Relaxed structures from a DFT study of the reaction Cl* + H* → HCl(g) (recombinative desorption) at the two atoms of one dimer (Si-Cl and Si-H) on otherwise H-covered Si(001)-2×1, with one Ge atom just under the site

They can include metastable forms and reference structures, such as a clean host or a free molecule. Learned potentials proposed many of the starting structures, and made any amorphous part.

A slab (ClGeH47Si111), relaxed in r2SCAN+rVV10 with the first 64 atoms held:
160
Lattice="15.3748 0 0 0 15.3748 0 0 0 25" pbc="T T F"
H 1.922 0.789 6
H 5.766 0.789 6
H 9.609 0.789 6
H 13.453 0.789 6
H 1.922 3.055 6
H 5.766 3.055 6
H 9.609 3.055 6
H 13.453 3.055 6
H 1.922 4.633 6
H 5.766 4.633 6
H 9.609 4.633 6
H 13.453 4.633 6
H 1.922 6.899 6
H 5.766 6.899 6
H 9.609 6.899 6
H 13.453 6.899 6
H 1.922 8.476 6
H 5.766 8.476 6
H 9.609 8.476 6
H 13.453 8.476 6
H 1.922 10.742 6
H 5.766 10.742 6
H 9.609 10.742 6
H 13.453 10.742 6
H 1.922 12.32 6
H 5.766 12.32 6
H 9.609 12.32 6
H 13.453 12.32 6
H 1.922 14.586 6
H 5.766 14.586 6
H 9.609 14.586 6
H 13.453 14.586 6
Si 1.922 1.922 6.968
Si 5.766 1.922 6.968
Si 9.609 1.922 6.968
Si 13.453 1.922 6.968
Si 1.922 5.766 6.968
Si 5.766 5.766 6.968
Si 9.609 5.766 6.968
Si 13.453 5.766 6.968
Si 1.922 9.609 6.968
Si 5.766 9.609 6.968
Si 9.609 9.609 6.968
Si 13.453 9.609 6.968
Si 1.922 13.453 6.968
Si 5.766 13.453 6.968
Si 9.609 13.453 6.968
Si 13.453 13.453 6.968
Si 0 1.922 8.327
Si 3.844 1.922 8.327
Si 7.687 1.922 8.327
Si 11.531 1.922 8.327
Si 0 5.766 8.327
Si 3.844 5.766 8.327
Si 7.687 5.766 8.327
Si 11.531 5.766 8.327
Si 0 9.609 8.327
Si 3.844 9.609 8.327
Si 7.687 9.609 8.327
Si 11.531 9.609 8.327
Si 0 13.453 8.327
Si 3.844 13.453 8.327
Si 7.687 13.453 8.327
Si 11.531 13.453 8.327
Si 3.878 0 9.685
Si 7.655 0 9.685
Si 11.564 0 9.684
Si 15.343 0 9.684
Si 3.873 3.842 9.682
Si 7.654 3.845 9.686
Si 11.563 3.843 9.684
Si 15.341 3.844 9.684
Si 3.874 7.688 9.682
Si 7.654 7.687 9.685
Si 11.566 7.688 9.683
Si 15.341 7.688 9.684
Si 3.876 11.531 9.684
Si 7.655 11.53 9.685
Si 11.564 11.531 9.684
Si 15.343 11.531 9.683
Si 1.923 0 10.958
Si 9.61 0.001 10.959
Si 1.92 3.843 10.958
Si 9.61 3.844 10.96
Si 1.92 7.688 10.958
Si 9.612 7.687 10.957
Si 1.922 11.531 10.959
Si 9.61 11.53 10.959
Si 5.767 0.001 11.128
Si 13.454 -0.001 11.124
Si 5.76 3.839 11.122
Si 13.453 3.843 11.126
Si 5.761 7.69 11.123
Si 13.453 7.687 11.127
Si 5.765 11.532 11.126
Si 13.455 11.532 11.124
Si 1.923 1.922 12.274
Si 9.611 1.923 12.278
Si 1.914 5.765 12.273
Si 9.626 5.768 12.271
Si 1.924 9.609 12.275
Si 9.616 9.606 12.276
Si 1.923 13.453 12.274
Si 9.611 13.453 12.274
Si 5.767 1.923 12.532
Si 13.455 1.92 12.526
Si 5.731 5.764 12.511
Si 13.455 5.765 12.529
Si 5.76 9.61 12.527
Si 13.459 9.612 12.525
Si 5.766 13.453 12.529
Si 13.455 13.453 12.527
Si 0.11 1.921 13.767
Si 3.734 1.922 13.769
Si 7.8 1.917 13.774
Si 11.427 1.92 13.768
Si 0.107 5.766 13.77
Si 3.72 5.766 13.769
Ge 7.773 5.757 13.788
Si 11.428 5.764 13.773
Si 0.112 9.61 13.768
Si 3.733 9.609 13.772
Si 7.794 9.628 13.761
Si 11.432 9.613 13.768
Si 0.111 13.453 13.768
Si 3.735 13.453 13.769
Si 7.799 13.452 13.767
Si 11.424 13.453 13.766
Si 0.718 0 14.987
Si 3.126 0 14.988
Si 0.714 3.843 14.988
Si 3.122 3.843 14.99
Si 8.423 3.812 15.021
Si 10.827 3.838 14.995
Si 0.716 7.688 14.988
Si 3.125 7.688 14.992
Si 8.426 7.722 14.981
Si 10.835 7.693 14.99
Si 0.719 11.531 14.988
Si 3.127 11.532 14.99
Si 8.409 11.537 14.992
Si 10.817 11.532 14.989
Si 8.408 15.369 14.988
Si 10.817 15.373 14.988
H 0.181 -0.001 16.38
H 3.661 0 16.382
H 0.176 3.841 16.381
H 3.66 3.846 16.382
H 7.89 3.81 16.414
H 11.377 3.84 16.383
H 0.177 7.689 16.38
H 3.661 7.684 16.385
H 11.342 7.693 16.393
H 0.181 11.531 16.381
H 3.663 11.532 16.383
H 7.868 11.53 16.382
H 11.354 11.533 16.382
H 7.873 15.369 16.382
H 11.353 15.372 16.381
Cl 7.676 7.74 16.925

A slab (GeH46Si111), relaxed in r2SCAN+rVV10 with the first 64 atoms held:
158
Lattice="15.3748 0 0 0 15.3748 0 0 0 25" pbc="T T F"
H 1.922 0.789 6
H 5.766 0.789 6
H 9.609 0.789 6
H 13.453 0.789 6
H 1.922 3.055 6
H 5.766 3.055 6
H 9.609 3.055 6
H 13.453 3.055 6
H 1.922 4.633 6
H 5.766 4.633 6
H 9.609 4.633 6
H 13.453 4.633 6
H 1.922 6.899 6
H 5.766 6.899 6
H 9.609 6.899 6
H 13.453 6.899 6
H 1.922 8.476 6
H 5.766 8.476 6
H 9.609 8.476 6
H 13.453 8.476 6
H 1.922 10.742 6
H 5.766 10.742 6
H 9.609 10.742 6
H 13.453 10.742 6
H 1.922 12.32 6
H 5.766 12.32 6
H 9.609 12.32 6
H 13.453 12.32 6
H 1.922 14.586 6
H 5.766 14.586 6
H 9.609 14.586 6
H 13.453 14.586 6
Si 1.922 1.922 6.968
Si 5.766 1.922 6.968
Si 9.609 1.922 6.968
Si 13.453 1.922 6.968
Si 1.922 5.766 6.968
Si 5.766 5.766 6.968
Si 9.609 5.766 6.968
Si 13.453 5.766 6.968
Si 1.922 9.609 6.968
Si 5.766 9.609 6.968
Si 9.609 9.609 6.968
Si 13.453 9.609 6.968
Si 1.922 13.453 6.968
Si 5.766 13.453 6.968
Si 9.609 13.453 6.968
Si 13.453 13.453 6.968
Si 0 1.922 8.327
Si 3.844 1.922 8.327
Si 7.687 1.922 8.327
Si 11.531 1.922 8.327
Si 0 5.766 8.327
Si 3.844 5.766 8.327
Si 7.687 5.766 8.327
Si 11.531 5.766 8.327
Si 0 9.609 8.327
Si 3.844 9.609 8.327
Si 7.687 9.609 8.327
Si 11.531 9.609 8.327
Si 0 13.453 8.327
Si 3.844 13.453 8.327
Si 7.687 13.453 8.327
Si 11.531 13.453 8.327
Si 3.88 0 9.686
Si 7.657 0 9.685
Si 11.566 0 9.683
Si 15.346 0 9.682
Si 3.871 3.842 9.683
Si 7.648 3.842 9.679
Si 11.565 3.843 9.682
Si 15.336 3.845 9.686
Si 3.875 7.688 9.684
Si 7.664 7.687 9.689
Si 11.569 7.688 9.687
Si 15.339 7.687 9.685
Si 3.874 11.531 9.684
Si 7.649 11.533 9.678
Si 11.566 11.531 9.682
Si 15.339 11.53 9.686
Si 9.603 3.834 10.945
Si 9.603 11.542 10.941
Si 1.924 0 10.958
Si 9.613 0.001 10.959
Si 1.917 3.843 10.958
Si 1.92 7.688 10.958
Si 9.618 7.687 10.972
Si 1.92 11.53 10.959
Si 5.771 0.001 11.13
Si 13.458 -0.001 11.121
Si 5.76 3.837 11.122
Si 13.448 3.85 11.134
Si 5.768 7.69 11.121
Si 13.455 7.686 11.135
Si 5.765 11.534 11.125
Si 13.451 11.525 11.132
Si 1.924 1.922 12.274
Si 9.616 1.922 12.273
Si 9.653 5.75 12.269
Si 1.911 5.766 12.273
Si 1.922 9.609 12.275
Si 9.645 9.627 12.27
Si 1.925 13.453 12.274
Si 9.615 13.453 12.269
Si 5.77 1.923 12.536
Si 13.459 1.919 12.521
Si 5.728 5.765 12.509
Si 13.442 5.77 12.547
Si 5.761 9.609 12.526
Si 13.446 9.606 12.542
Si 5.77 13.452 12.533
Si 13.458 13.453 12.522
Si 0.111 1.921 13.766
Si 3.735 1.922 13.77
Si 7.808 1.913 13.772
Si 11.433 1.921 13.761
Ge 7.766 5.715 13.801
Si 0.105 5.768 13.772
Si 3.718 5.764 13.769
Si 11.417 5.812 13.807
Si 0.109 9.607 13.77
Si 3.733 9.61 13.772
Si 11.421 9.565 13.801
Si 7.796 9.667 13.765
Si 0.112 13.452 13.767
Si 3.737 13.453 13.769
Si 7.807 13.452 13.767
Si 11.43 13.451 13.76
Si 8.777 7.714 14.558
Si 0.719 -0.001 14.987
Si 3.127 0 14.989
Si 0.713 3.843 14.988
Si 3.121 3.841 14.99
Si 8.464 3.788 15.03
Si 10.865 3.845 14.992
Si 0.718 7.688 14.992
Si 3.126 7.688 14.99
Si 0.718 11.53 14.988
Si 3.126 11.533 14.99
Si 10.855 11.525 14.986
Si 8.45 11.554 15.002
Si 8.419 15.368 14.987
Si 10.826 15.373 14.98
Si 10.984 7.693 15.203
H 0.183 -0.001 16.38
H 3.663 0 16.382
H 0.179 3.839 16.382
H 3.66 3.847 16.382
H 7.916 3.803 16.418
H 11.397 3.821 16.386
H 0.186 7.689 16.386
H 3.668 7.684 16.381
H 0.184 11.533 16.382
H 3.663 11.532 16.383
H 7.895 11.532 16.387
H 11.376 11.55 16.385
H 7.883 15.369 16.38
H 11.363 15.372 16.373

A slab (GeH46Si111), relaxed in r2SCAN+rVV10 with the first 64 atoms held:
158
Lattice="15.3748 0 0 0 15.3748 0 0 0 25" pbc="T T F"
H 1.922 0.789 6
H 5.766 0.789 6
H 9.609 0.789 6
H 13.453 0.789 6
H 1.922 3.055 6
H 5.766 3.055 6
H 9.609 3.055 6
H 13.453 3.055 6
H 1.922 4.633 6
H 5.766 4.633 6
H 9.609 4.633 6
H 13.453 4.633 6
H 1.922 6.899 6
H 5.766 6.899 6
H 9.609 6.899 6
H 13.453 6.899 6
H 1.922 8.476 6
H 5.766 8.476 6
H 9.609 8.476 6
H 13.453 8.476 6
H 1.922 10.742 6
H 5.766 10.742 6
H 9.609 10.742 6
H 13.453 10.742 6
H 1.922 12.32 6
H 5.766 12.32 6
H 9.609 12.32 6
H 13.453 12.32 6
H 1.922 14.586 6
H 5.766 14.586 6
H 9.609 14.586 6
H 13.453 14.586 6
Si 1.922 1.922 6.968
Si 5.766 1.922 6.968
Si 9.609 1.922 6.968
Si 13.453 1.922 6.968
Si 1.922 5.766 6.968
Si 5.766 5.766 6.968
Si 9.609 5.766 6.968
Si 13.453 5.766 6.968
Si 1.922 9.609 6.968
Si 5.766 9.609 6.968
Si 9.609 9.609 6.968
Si 13.453 9.609 6.968
Si 1.922 13.453 6.968
Si 5.766 13.453 6.968
Si 9.609 13.453 6.968
Si 13.453 13.453 6.968
Si 0 1.922 8.327
Si 3.844 1.922 8.327
Si 7.687 1.922 8.327
Si 11.531 1.922 8.327
Si 0 5.766 8.327
Si 3.844 5.766 8.327
Si 7.687 5.766 8.327
Si 11.531 5.766 8.327
Si 0 9.609 8.327
Si 3.844 9.609 8.327
Si 7.687 9.609 8.327
Si 11.531 9.609 8.327
Si 0 13.453 8.327
Si 3.844 13.453 8.327
Si 7.687 13.453 8.327
Si 11.531 13.453 8.327
Si 3.875 0 9.683
Si 7.654 0 9.684
Si 11.563 0 9.684
Si 15.341 0 9.685
Si 3.877 3.844 9.685
Si 7.653 3.844 9.684
Si 11.57 3.841 9.677
Si 15.343 3.843 9.684
Si 3.875 7.688 9.684
Si 7.65 7.687 9.689
Si 11.554 7.688 9.689
Si 15.339 7.688 9.685
Si 3.883 11.529 9.688
Si 7.654 11.531 9.683
Si 11.572 11.533 9.677
Si 15.348 11.532 9.683
Si 9.617 3.833 10.942
Si 9.618 11.541 10.941
Si 1.921 0 10.958
Si 9.609 0.001 10.959
Si 1.922 3.843 10.958
Si 1.919 7.688 10.959
Si 9.601 7.688 10.974
Si 1.926 11.531 10.959
Si 5.763 0 11.124
Si 13.451 0 11.126
Si 5.764 3.846 11.131
Si 13.453 3.841 11.124
Si 5.759 7.691 11.133
Si 13.445 7.687 11.125
Si 5.772 11.523 11.136
Si 13.457 11.536 11.121
Si 1.921 1.922 12.274
Si 9.607 1.923 12.273
Si 9.59 5.747 12.269
Si 1.911 5.766 12.273
Si 1.925 9.609 12.275
Si 9.582 9.628 12.273
Si 1.922 13.453 12.274
Si 9.607 13.452 12.268
Si 5.763 1.921 12.528
Si 13.452 1.921 12.529
Si 5.739 5.769 12.53
Si 13.454 5.765 12.526
Si 13.463 9.613 12.52
Si 5.764 13.453 12.525
Si 13.452 13.453 12.53
Si 5.78 9.603 12.552
Si 0.108 1.92 13.767
Si 3.732 1.922 13.769
Si 7.794 1.913 13.766
Si 11.419 1.921 13.767
Si 11.426 5.719 13.77
Si 0.104 5.764 13.772
Si 3.717 5.767 13.769
Ge 7.778 5.8 13.829
Si 0.112 9.612 13.769
Si 3.736 9.606 13.772
Si 7.811 9.569 13.809
Si 11.436 9.667 13.763
Si 7.794 13.449 13.76
Si 0.11 13.453 13.767
Si 3.734 13.452 13.768
Si 11.417 13.455 13.765
Si 10.47 7.701 14.541
Si 0.717 -0.001 14.988
Si 3.125 -0.001 14.987
Si 10.808 0 14.985
Si 0.712 3.841 14.989
Si 3.12 3.843 14.989
Si 8.384 3.811 15.019
Si 10.786 3.82 15.009
Si 0.709 7.688 14.99
Si 3.116 7.688 14.993
Si 0.719 11.533 14.989
Si 3.127 11.53 14.989
Si 8.374 11.529 14.988
Si 10.779 11.555 15.003
Si 8.401 15.367 14.98
Si 8.277 7.72 15.232
H 0.18 -0.001 16.381
H 3.659 0 16.382
H 0.174 3.84 16.382
H 3.655 3.846 16.382
H 7.871 3.779 16.42
H 11.353 3.838 16.39
H 0.167 7.69 16.381
H 3.648 7.683 16.387
H 0.18 11.531 16.381
H 3.659 11.534 16.383
H 11.335 11.536 16.387
H 7.854 11.553 16.388
H 7.864 15.368 16.374
H 11.345 15.373 16.378
